Relaxed structures from a DFT study of the etch step (*Ge)SiF3 + F(g) → *Ge• + SiF4(g) (F• breaking the last Si-Ge back bond, from the Si side; once the site has reacted with 2 F2) on Si0.5Ge0.5(100)-(2×1), with one F on each dimer atom

They can include metastable forms and reference structures, such as a clean host or a free molecule. Learned potentials proposed many of the starting structures, and made any amorphous part.

A slab (F9Ge28H16Si27), relaxed in r2SCAN+rVV10 with the first 32 atoms held:
80
Lattice="11.0667 0 0 0 11.0667 0 0 0 25" pbc="T T F"
H 3.6 0.84 6.01
H 9.12 0.84 6.01
H 4.7 1.92 6.02
H 10.26 1.95 6.04
H 0.81 3.58 6.04
H 6.37 3.6 6.02
H 1.93 4.68 6.03
H 7.48 4.72 6.05
H 9.13 6.33 6.04
H 3.58 6.37 6
H 4.72 7.49 6.04
H 10.24 7.5 6.04
H 0.83 9.1 6.05
H 6.34 9.12 6.04
H 1.93 10.23 6.02
H 7.47 10.22 6.02
Ge 2.77 0 6.96
Ge 8.3 0 6.96
Si 0 2.77 6.96
Ge 5.53 2.77 6.96
Ge 2.77 5.53 6.96
Si 8.3 5.53 6.96
Si 0 8.3 6.96
Si 5.53 8.3 6.96
Si 1.38 1.38 8.34
Ge 6.92 1.38 8.34
Si 4.15 4.15 8.34
Ge 9.68 4.15 8.34
Si 1.38 6.92 8.34
Si 6.92 6.92 8.34
Ge 4.15 9.68 8.34
Ge 9.68 9.68 8.34
Si 2.729 2.802 9.673
Si 0.047 5.516 9.702
Ge 5.536 5.53 9.714
Ge 2.734 8.286 9.736
Si 8.263 8.303 9.693
Si 5.545 11.05 9.717
Ge 0.005 0.026 9.759
Ge 8.322 2.753 9.775
Ge 4.116 1.383 11.006
Ge 9.678 6.91 11.005
Si 1.378 4.134 11.119
Si 6.927 4.16 11.073
Si 1.383 9.679 11.092
Si 9.707 1.401 11.18
Ge 4.142 6.921 11.182
Ge 6.905 9.668 11.161
Ge 5.545 2.77 12.405
Si 8.279 5.553 12.365
Si 2.772 11.037 12.384
Si 0.051 2.733 12.521
Ge 0.01 8.272 12.451
Ge 8.346 0.022 12.598
Ge 2.728 5.503 12.602
Si 5.507 8.296 12.595
Si 1.437 1.295 13.812
Ge 9.617 4.15 13.785
Si 6.912 6.819 13.806
Si 9.808 9.696 13.884
Si 4.126 9.766 13.85
Ge 6.86 1.416 13.967
Ge 4.213 4.111 13.955
Ge 1.319 6.933 14.022
F 10.673 5.349 14.649
Si 5.018 0.443 15.15
Ge 3.272 2.172 15.085
Ge 8.289 8.305 15.074
Ge 2.253 8.927 15.127
Si 0.495 10.65 15.115
Ge 7.766 3.353 15.181
Si 6.027 5.104 15.151
F 7.122 9.419 15.766
F 8.993 7.522 16.445
F 0.083 0.046 16.582
F 5.656 5.588 16.621
F 5.279 0.121 16.68
F 2.76 2.56 16.705
F 8.223 2.918 16.798
F 2.764 8.594 16.756

A slab (F9Ge28H16Si27, net moment 1 μB), relaxed in r2SCAN+rVV10 with the first 32 atoms held:
80
Lattice="11.0667 0 0 0 11.0667 0 0 0 25" pbc="T T F"
H 3.6 0.84 6.01
H 9.12 0.84 6.01
H 4.7 1.92 6.02
H 10.26 1.95 6.04
H 0.81 3.58 6.04
H 6.37 3.6 6.02
H 1.93 4.68 6.03
H 7.48 4.72 6.05
H 9.13 6.33 6.04
H 3.58 6.37 6
H 4.72 7.49 6.04
H 10.24 7.5 6.04
H 0.83 9.1 6.05
H 6.34 9.12 6.04
H 1.93 10.23 6.02
H 7.47 10.22 6.02
Ge 2.77 0 6.96
Ge 8.3 0 6.96
Si 0 2.77 6.96
Ge 5.53 2.77 6.96
Ge 2.77 5.53 6.96
Si 8.3 5.53 6.96
Si 0 8.3 6.96
Si 5.53 8.3 6.96
Si 1.38 1.38 8.34
Ge 6.92 1.38 8.34
Si 4.15 4.15 8.34
Ge 9.68 4.15 8.34
Si 1.38 6.92 8.34
Si 6.92 6.92 8.34
Ge 4.15 9.68 8.34
Ge 9.68 9.68 8.34
Si 2.729 2.801 9.673
Si 0.047 5.515 9.702
Ge 5.541 5.529 9.716
Ge 2.735 8.286 9.737
Si 8.261 8.303 9.691
Si 5.546 11.049 9.717
Ge 0.005 0.027 9.759
Ge 8.322 2.753 9.776
Ge 4.116 1.383 11.005
Ge 9.676 6.912 11
Si 1.379 4.135 11.12
Si 6.93 4.161 11.08
Si 1.383 9.681 11.093
Si 9.707 1.4 11.18
Ge 4.146 6.92 11.18
Ge 6.906 9.665 11.162
Ge 5.54 2.771 12.407
Si 8.289 5.558 12.373
Ge -0.001 8.276 12.446
Si 2.773 11.037 12.386
Si 0.054 2.731 12.52
Ge 8.343 0.022 12.597
Ge 2.729 5.509 12.598
Si 5.509 8.293 12.597
Si 1.434 1.292 13.814
Ge 9.59 4.111 13.787
Si 6.912 6.813 13.814
Si 9.805 9.697 13.885
Si 4.121 9.757 13.852
Ge 6.836 1.393 13.963
Ge 4.203 4.111 13.954
Ge 1.32 6.941 13.998
F 10.556 5.206 14.806
Si 5.007 0.429 15.149
Ge 3.271 2.167 15.084
Ge 8.273 8.319 15.077
Ge 2.26 8.902 15.114
Si 0.505 10.635 15.113
Ge 7.736 3.31 15.174
Si 6.022 5.088 15.152
F 7.086 9.456 15.701
F 8.938 7.588 16.492
F 0.107 0.018 16.587
F 5.662 5.565 16.627
F 5.262 0.121 16.685
F 2.768 2.548 16.708
F 2.761 8.563 16.746
F 8.222 2.913 16.793
